Relaxed structures from a DFT study of a Ga vacancy near the interface of Al2O3 on GaN(0001)

They can include metastable forms and reference structures, such as a clean host or a free molecule. Learned potentials proposed many of the starting structures, and made any amorphous part.

A periodic cell (Al104Ga149H8N150O158, charge -1, net moment 2 μB), relaxed in HSE06:
569
Lattice="11.037 11.47 0 -11.92 11.47 0 -0.3313 -0.3754 23.6772" pbc="T T T"
N -3.618 5.501 0.046
N 0.787 10.095 0.041
N 0.348 21.559 0.041
N 2.505 3.987 0.085
N -0.525 4.787 0.134
N 4.621 6.241 0.147
N 7.013 8.791 0.071
N -3.177 13.915 0.116
N 8.3 13.929 0.121
N 2.09 15.475 0.08
N -0.949 16.25 0.128
N 0.33 1.686 0.203
N -4.523 8.559 0.155
N -7.578 9.367 0.189
N 3.894 9.37 0.197
N -5.387 11.646 0.242
N 6.09 11.661 0.25
N -0.106 13.16 0.201
N 4.305 17.741 0.174
N 1.651 7.08 0.279
N -1.445 7.837 0.294
N -2.325 10.888 0.285
N 9.159 10.896 0.286
N 1.242 18.534 0.26
N -1.876 19.305 0.294
Ga -8.937 10.633 0.746
Ga 2.539 10.624 0.749
Ga -6.77 12.965 0.679
Ga 4.711 12.965 0.682
Ga -9.767 13.671 0.709
Ga 1.716 13.665 0.707
Ga -4.599 15.186 0.688
Ga 6.915 15.211 0.678
Ga -1.001 3.013 0.78
Ga 4.316 4.521 0.756
Ga 1.236 5.253 0.804
Ga -1.899 6.007 0.807
Ga -4.923 6.754 0.775
Ga 3.507 7.545 0.826
Ga 0.333 8.362 0.843
Ga -5.816 9.834 0.83
Ga -0.515 11.34 0.803
Ga -1.449 14.478 0.778
Ga 3.871 15.945 0.755
Ga 0.793 16.711 0.808
Ga -2.313 17.489 0.824
Ga 3.038 19.049 0.824
Ga -0.098 19.831 0.84
Ga -0.954 22.814 0.805
Ga -2.799 9.085 0.887
Ga 8.713 9.09 0.925
Ga 5.623 9.854 0.867
Ga -3.623 12.197 0.856
Ga 7.857 12.203 0.861
N 2.11 2.207 2.681
N -0.978 2.979 2.731
N 4.303 4.495 2.725
N -4.95 6.793 2.735
N -8.94 10.628 2.711
N 2.536 10.632 2.716
N -0.528 11.381 2.745
N 10.954 11.383 2.747
N -6.736 12.92 2.669
N 4.74 12.925 2.672
N 1.669 13.679 2.678
N -1.419 14.448 2.727
N -4.526 15.211 2.668
N 6.953 15.206 2.679
N 3.864 15.968 2.717
N 0.788 16.738 2.748
N 1.225 5.269 2.751
N -1.869 6.021 2.758
N 3.427 7.578 2.771
N 0.344 8.34 2.779
N -2.76 9.097 2.811
N 8.732 9.107 2.828
N -5.833 9.861 2.767
N 5.642 9.874 2.786
N -3.633 12.169 2.782
N 7.847 12.171 2.787
N -2.301 17.491 2.755
N 2.994 19.039 2.76
N -0.089 19.806 2.774
N 6.545 6.826 2.857
Ga 4.81 6.302 3.311
Ga -8.489 12.416 3.344
Ga 2.989 12.41 3.347
Ga -6.285 14.706 3.332
Ga 5.198 14.694 3.337
Ga -4.115 17.018 3.336
Ga 0.356 1.706 3.364
Ga 2.557 3.99 3.361
Ga -0.533 4.758 3.39
Ga -3.638 5.505 3.363
Ga 1.68 7.052 3.394
Ga -1.422 7.81 3.395
Ga -4.525 8.575 3.407
Ga 6.948 8.552 3.413
Ga -7.612 9.365 3.374
Ga 3.866 9.355 3.382
Ga 0.794 10.117 3.406
Ga -2.302 10.891 3.401
Ga 9.18 10.894 3.412
Ga -5.416 11.666 3.368
Ga 6.065 11.664 3.379
Ga -0.091 13.173 3.362
Ga -3.202 13.971 3.369
Ga 8.285 13.962 3.376
Ga 2.107 15.451 3.365
Ga -0.983 16.226 3.391
Ga 4.32 17.75 3.361
Ga 1.229 18.519 3.397
Ga -1.868 19.277 3.403
Ga 0.352 21.589 3.406
N 0.348 1.697 5.324
N 2.536 3.985 5.326
N -0.538 4.753 5.346
N -3.632 5.521 5.316
N 4.743 6.292 5.321
N 1.657 7.048 5.348
N -1.42 7.811 5.346
N -7.613 9.36 5.326
N 3.865 9.365 5.336
N -2.295 10.884 5.349
N -5.403 11.655 5.319
N 6.075 11.666 5.328
N -8.496 12.409 5.306
N 2.981 12.412 5.309
N -0.094 13.167 5.321
N -3.18 13.941 5.327
N 8.298 13.947 5.333
N -6.275 14.697 5.297
N 5.201 14.702 5.299
N 2.1 15.457 5.324
N -0.972 16.222 5.344
N -4.055 16.978 5.325
N 4.317 17.765 5.315
N 1.224 18.516 5.345
N -4.514 8.591 5.35
N 6.974 8.621 5.38
N 0.782 10.111 5.352
N 9.189 10.893 5.358
N -1.856 19.282 5.351
N 0.343 21.58 5.35
Ga 4.315 4.513 5.919
Ga 6.529 6.801 5.905
Ga 3.435 7.565 5.948
Ga -6.733 12.926 5.946
Ga -4.512 15.217 5.95
Ga 3.873 15.975 5.929
Ga -0.086 -0.078 5.997
Ga 2.105 2.208 5.974
Ga -0.969 2.967 5.981
Ga -4.073 3.742 5.954
Ga 1.226 5.265 5.986
Ga -1.868 6.027 5.967
Ga -4.949 6.799 5.952
Ga -8.047 7.571 5.953
Ga 0.344 8.324 5.988
Ga -2.734 9.095 5.975
Ga 8.744 9.1 5.983
Ga -5.845 9.875 5.958
Ga 5.635 9.878 5.967
Ga -8.934 10.635 5.975
Ga 2.545 10.632 5.977
Ga -0.53 11.39 5.993
Ga -3.632 12.157 5.959
Ga 7.847 12.157 5.968
Ga 4.743 12.925 5.953
Ga 1.661 13.674 5.976
Ga -1.414 14.437 5.976
Ga 0.783 16.733 5.989
Ga -2.313 17.494 5.968
Ga -0.098 19.794 5.99
N 2.096 2.203 7.938
N -0.96 2.955 7.944
N -4.066 3.744 7.905
N 4.311 4.511 7.872
N -1.873 6.024 7.919
N -4.938 6.817 7.897
N 6.542 6.818 7.881
N -8.052 7.577 7.903
N 3.423 7.579 7.906
N 0.344 8.316 7.944
N -2.715 9.094 7.927
N -5.847 9.884 7.906
N 5.628 9.891 7.918
N -8.945 10.632 7.925
N 2.53 10.634 7.928
N -3.627 12.142 7.914
N 7.851 12.145 7.922
N -6.746 12.922 7.895
N 4.731 12.927 7.901
N 1.654 13.674 7.938
N -1.401 14.425 7.94
N -4.507 15.209 7.905
N 3.871 15.986 7.874
N -2.308 17.495 7.922
N -0.091 19.786 7.944
N -3.149 20.567 7.936
N 1.215 5.263 7.962
N -11.993 11.379 7.955
N -0.517 11.378 7.951
N 0.777 16.733 7.962
Ga -2.741 2.457 8.54
Ga 2.572 3.982 8.539
Ga -6.71 6.303 8.49
Ga 4.773 6.304 8.474
Ga -4.502 8.62 8.514
Ga 6.976 8.616 8.502
Ga -7.615 9.368 8.537
Ga 3.862 9.366 8.538
Ga -5.409 11.676 8.549
Ga -3.184 13.927 8.536
Ga -6.287 14.708 8.499
Ga 5.192 14.709 8.506
Ga 2.129 15.452 8.542
Ga -4.081 17.005 8.543
Ga 0.35 1.673 8.63
Ga -0.573 4.752 8.577
Ga -3.636 5.532 8.558
Ga 1.678 7.059 8.572
Ga -1.413 7.791 8.583
Ga -10.687 10.086 8.613
Ga 0.79 10.086 8.612
Ga -2.285 10.883 8.576
Ga 9.195 10.884 8.58
Ga 6.068 11.677 8.558
Ga -8.498 12.406 8.58
Ga 2.98 12.405 8.584
Ga -0.094 13.143 8.626
Ga -1.016 16.221 8.577
Ga 1.236 18.528 8.575
Ga -1.853 19.261 8.584
N -6.695 6.323 10.414
N 4.784 6.321 10.405
N -4.489 8.671 10.447
N 6.99 8.671 10.441
N -6.289 14.727 10.428
N 5.189 14.73 10.433
N -2.738 2.462 10.477
N 2.599 3.979 10.504
N -3.665 5.537 10.521
N -1.409 7.756 10.539
N -7.625 9.379 10.478
N 3.852 9.379 10.481
N -2.26 10.889 10.525
N 9.218 10.891 10.529
N -5.43 11.72 10.496
N 6.044 11.725 10.508
N -8.522 12.399 10.537
N 2.957 12.4 10.54
N -3.178 13.929 10.474
N 2.16 15.45 10.504
N -4.105 17.006 10.513
N -1.847 19.226 10.54
N 0.346 1.639 10.629
N -0.604 4.748 10.553
N 1.697 7.031 10.56
N -10.674 10.02 10.578
N 0.803 10.02 10.578
N -0.097 13.108 10.624
N -1.043 16.216 10.553
N 1.259 18.501 10.56
Ga -4.088 3.723 11.05
Ga 1.223 5.219 11.002
Ga -4.529 15.194 11.043
Ga 0.782 16.689 11.003
Ga -1.004 2.933 11.141
Ga 4.377 4.56 11.064
Ga -4.966 6.876 11.068
Ga 6.514 6.875 11.057
Ga -7.987 7.592 11.081
Ga 3.493 7.587 11.075
Ga -2.704 9.112 11.089
Ga 8.773 9.111 11.085
Ga -5.847 9.928 11.058
Ga 5.632 9.924 11.055
Ga -1.446 14.402 11.14
Ga 3.935 16.031 11.072
Ga 2.124 2.219 11.202
Ga 0.34 8.238 11.25
Ga -8.939 10.617 11.205
Ga 2.54 10.615 11.206
Ga -3.638 12.148 11.163
Ga 7.839 12.148 11.168
Ga -6.769 12.992 11.158
Ga 4.704 12.997 11.168
Ga 1.681 13.688 11.198
Ga -1.944 6.024 11.27
Ga -11.987 11.271 11.294
Ga -0.508 11.272 11.292
Ga -2.387 17.493 11.265
Ga -0.101 19.708 11.251
H -3.604 12.111 12.704
H 7.877 12.117 12.707
O 1.089 5.031 12.833
O -4.888 7.397 12.832
O 6.59 7.39 12.824
O 0.657 16.501 12.834
O -7.588 7.517 12.882
O 3.89 7.509 12.877
O -2.397 8.966 12.919
O -6.146 10.005 12.874
O 5.334 9.995 12.874
O -7.108 13.386 12.935
O 4.346 13.419 12.941
O -4.606 14.844 12.867
O 6.87 14.846 12.874
O -7.167 16.236 12.919
O 4.321 16.251 12.922
O -2.84 20.432 12.916
O 1.84 2.463 13.044
O 1.398 13.93 13.037
O -1.087 3.006 13.079
O -2.445 6.139 13.134
O -0.241 10.708 13.09
O -8.922 10.837 13.091
O 2.561 10.838 13.095
O -1.525 14.474 13.078
O -2.883 17.608 13.131
O -0.684 22.171 13.09
O 0.227 7.853 13.163
O -0.211 19.321 13.161
Al -3.33 7.678 13.661
Al -6.321 14.764 13.739
Al 5.159 14.781 13.746
Al -3.774 19.144 13.654
Al 0.506 3.591 13.787
Al -6.177 8.395 13.802
Al 5.301 8.382 13.798
Al 0.071 15.058 13.784
Al -2.759 2.905 13.883
Al 4.032 6.075 13.906
Al 0.834 6.376 13.938
Al -7.314 10.904 13.937
Al 4.169 10.886 13.939
Al -3.202 14.373 13.879
Al 3.595 17.554 13.911
Al 0.398 17.847 13.937
Al -0.902 9.206 14.064
Al -1.348 20.67 14.063
Al -10.349 11.131 14.305
Al 1.134 11.136 14.306
Al -9.091 13.864 14.535
Al 2.407 13.868 14.516
O 2.432 6.199 14.748
O -3.263 12.8 14.746
O 8.211 12.802 14.745
O -0.292 5.232 14.825
O -4.505 8.627 14.849
O 6.973 8.62 14.844
O -0.726 16.704 14.825
O 1.994 17.672 14.752
Al -2.143 5.741 14.914
Al -2.579 17.21 14.91
O 5.09 6.862 15.046
O -7.222 9.428 14.97
O 4.257 9.417 14.971
O -6.388 11.94 15.016
O 5.09 11.941 15.005
O -7.797 15.033 15
O 3.683 15.054 15.004
O -6.392 6.873 15.056
O -1.838 7.627 15.102
O -2.273 19.096 15.099
O 0.414 0.782 15.163
O -2.51 4.023 15.177
O 0.71 9.626 15.234
O -2.028 10.25 15.211
O 9.445 10.246 15.207
O -8.878 12.21 15.218
O 2.603 12.219 15.221
O -0.019 12.253 15.169
O -5.259 14.441 15.214
O 6.214 14.447 15.224
O -2.95 15.494 15.169
O 0.268 21.092 15.235
O 0.92 14.611 15.348
O 1.346 3.14 15.357
Al -1.77 11.976 15.36
Al 9.701 11.971 15.359
Al -4.895 12.64 15.585
Al 6.581 12.642 15.584
O -3.955 5.944 15.662
O -4.391 17.413 15.663
Al -3.505 9.639 15.935
Al 7.968 9.637 15.93
Al -4.973 7.329 16.12
Al 6.503 7.324 16.114
Al -4.016 4.221 16.29
Al -4.458 15.688 16.281
Al 2.423 6.484 16.499
O -4.216 11.091 16.548
O 7.261 11.092 16.543
Al -7.419 12.308 16.502
Al 4.059 12.309 16.498
Al 1.989 17.963 16.5
Al 0.618 1.962 16.631
Al -0.163 5.06 16.629
Al 0.193 13.444 16.629
Al -0.59 16.539 16.626
Al -7.404 9.16 16.658
Al 4.068 9.157 16.659
Al -7.577 15.416 16.726
Al 3.905 15.424 16.731
O -1.156 1.434 16.831
O -8.886 8.217 16.837
O 2.585 8.212 16.832
O -1.585 12.92 16.827
O 0.746 6.494 16.88
Al 0.975 9.088 16.887
O -2.182 17.296 16.946
O 0.313 17.977 16.882
Al 0.534 20.554 16.887
O -1.751 5.824 16.953
Al -1.861 7.607 17.023
Al -2.303 19.08 17.017
O -3.508 8.276 17.077
O 7.971 8.277 17.073
O -5.764 12.901 17.201
O 5.711 12.899 17.198
O -6.149 8.056 17.35
O 5.33 8.059 17.337
O -8.103 13.824 17.295
O 3.381 13.832 17.295
O 3.227 5.202 17.39
O -0.712 8.897 17.436
O -5.995 15.969 17.362
O 5.481 15.983 17.374
O 2.791 16.685 17.409
O -1.154 20.368 17.436
O -0.03 3.544 17.501
O -7.499 10.75 17.462
O 3.975 10.752 17.455
O -0.43 15.028 17.498
O -2.97 3.818 17.77
O -3.399 15.284 17.756
Al -1.903 2.462 18.02
Al -2.354 13.92 18.02
Al -4.767 11.828 18.07
Al 6.715 11.83 18.067
O -10.431 12.838 18.099
O 1.063 12.857 18.115
O -9.933 9.843 18.474
O 1.549 9.847 18.471
Al -2.415 5.355 18.695
O -3.417 12.647 18.748
O 8.06 12.656 18.747
Al -2.843 16.821 18.674
O -1.783 7.216 18.994
Al -8.598 13.798 18.993
Al 2.873 13.792 18.986
O -2.226 18.68 18.991
Al -6.412 7.683 19.065
Al 5.064 7.676 19.051
Al -1.204 9.303 19.119
Al -1.646 20.779 19.116
O -5.571 10.795 19.249
O 5.909 10.792 19.241
Al -10.39 11.445 19.201
Al 1.091 11.445 19.204
Al -6.037 16.112 19.192
Al 5.453 16.11 19.202
O 2.131 3.67 19.318
O 8.681 10.118 19.348
O -0.631 11.018 19.312
O 1.702 15.146 19.349
O -1.076 22.489 19.326
Al 0.313 3.472 19.386
O -0.766 4.962 19.431
Al 2.934 5.314 19.379
O -6.83 6.014 19.415
O 4.651 6.009 19.364
O -7.739 8.814 19.425
O 3.742 8.813 19.406
O -2.796 10.115 19.362
Al 4.09 10.648 19.358
Al -7.392 10.653 19.36
Al -0.124 14.938 19.374
O -1.197 16.432 19.423
Al 2.488 16.792 19.375
O -0.914 2.198 19.505
O 1.672 6.642 19.452
O -1.348 13.663 19.488
O 1.23 18.113 19.46
O -8.535 12.069 19.593
O 2.953 12.07 19.598
O -3.94 5.202 19.708
Al 1.94 8.443 19.654
Al -2.055 11.971 19.681
Al 9.416 11.975 19.683
O -7.104 14.74 19.67
O 4.373 14.747 19.681
O -4.375 16.667 19.675
Al 1.493 19.916 19.655
Al -0.198 6.662 19.815
Al -0.646 18.133 19.815
O -4.992 8.103 19.945
O 6.497 8.09 19.917
Al -4.366 9.69 19.874
Al 7.114 9.682 19.856
O 0.11 8.496 20.081
O -0.337 19.965 20.082
O -10.34 11.182 21.138
O 1.139 11.188 21.136
O 0.545 3.645 21.304
O 3.077 5.111 21.258
O -7.51 10.622 21.322
O 3.972 10.613 21.321
O 0.104 15.1 21.303
O 2.61 16.604 21.302
O -2.6 12.094 21.41
O 8.867 12.094 21.413
O -5.184 13.58 21.351
O 6.294 13.575 21.357
O -9.448 8.648 21.473
O 2.038 8.655 21.468
O -8.52 13.754 21.539
O 2.965 13.752 21.547
O -2.92 15.29 21.527
O -6.105 16.256 21.512
O 5.365 16.251 21.536
O -2.512 3.858 21.591
O -0.714 6.312 21.551
O 7.244 9.74 21.621
O -4.236 9.757 21.641
Al -6.678 14.432 21.571
Al 4.8 14.42 21.568
Al -4.302 16.571 21.574
O -1.163 17.776 21.551
Al -3.873 5.13 21.658
O -3.465 6.923 21.73
O -6.656 7.645 21.747
O 4.826 7.639 21.729
O -1.451 9.259 21.743
Al -8.763 11.93 21.682
Al 2.723 11.919 21.681
O -3.922 18.369 21.736
O -1.901 20.721 21.747
Al 6.609 8.036 21.848
Al 0.479 9.592 21.773
Al 0.028 21.062 21.77
Al 2.245 3.657 21.884
Al -0.866 4.518 21.933
Al -4.853 8.071 21.896
Al -3.572 13.599 21.907
Al 7.906 13.606 21.913
Al 1.799 15.112 21.866
Al -1.306 15.978 21.924
Al -7.823 9.007 22.012
Al 3.664 8.992 22.025
Al 4.036 17.369 21.991
Al 4.476 5.887 22.058
Al -1.855 7.524 22.147
Al -2.712 10.473 22.144
Al 8.756 10.468 22.145
Al -2.314 18.985 22.146
H -0.02 1.295 22.861
H 1.348 6.729 22.939
H -5.682 11.242 22.9
H 5.791 11.237 22.909
H -0.46 12.763 22.86
H 0.908 18.186 22.919
N -4.162 16.382 23.556
N -8.834 11.982 23.655
N 2.648 11.985 23.657
N -6.674 14.339 23.653
N 4.817 14.344 23.656
